Relaxed structures from a DFT study of gaseous Mo(CO)5(OH2); name: aquapentacarbonylmolybdenum

They can include metastable forms and fragments. An ion may have rearranged or come apart. Learned potentials proposed many of the starting structures.

The neutral form of Mo(CO)5(OH2) (5 C, 2 H, 1 Mo and 6 O atoms, singlet), relaxed in ωB97X-D3(BJ):
14
pbc="F F F"
Mo -0.078 0.099 -0.079
C -0.899 1.045 -1.585
O -1.382 1.601 -2.472
C -0.254 1.814 1.054
O -0.375 2.792 1.63
C -1.964 -0.474 0.505
O -3.039 -0.755 0.772
C 1.746 0.737 -0.759
O 2.732 1.123 -1.191
C 0.067 -1.558 -1.269
O 0.123 -2.452 -1.982
O 0.88 -1.01 1.774
H 0.598 -1.929 1.852
H 1.844 -1.033 1.75

The cation of Mo(CO)5(OH2) (5 C, 2 H, 1 Mo and 6 O atoms, charge +1, doublet), relaxed in ωB97X-D3(BJ):
14
pbc="F F F"
Mo -0.067 0.079 -0.117
C -0.956 1.116 -1.647
O -1.449 1.687 -2.492
C -0.121 1.82 1.062
O -0.146 2.777 1.663
C -1.964 -0.609 0.476
O -2.996 -0.974 0.756
C 1.805 0.794 -0.752
O 2.793 1.21 -1.109
C -0.031 -1.637 -1.332
O -0.043 -2.548 -2.001
O 0.895 -1.046 1.547
H 0.677 -1.945 1.828
H 1.605 -0.724 2.118

The anion of Mo(CO)5(OH2) (5 C, 2 H, 1 Mo and 6 O atoms, charge -1, doublet), relaxed in ωB97X-D3(BJ):
14
pbc="F F F"
Mo -0.16 0.19 -0.301
C -0.997 1.159 -1.758
O -1.5 1.74 -2.631
C -0.262 1.766 0.981
O -0.327 2.673 1.694
C -1.927 -0.506 0.423
O -2.947 -0.89 0.813
C 1.721 0.752 -0.825
O 2.783 1.087 -1.144
C 0.058 -1.518 -1.384
O 0.171 -2.479 -2.016
O 1.301 -1.53 2.364
H 0.366 -1.453 2.111
H 1.72 -0.992 1.672
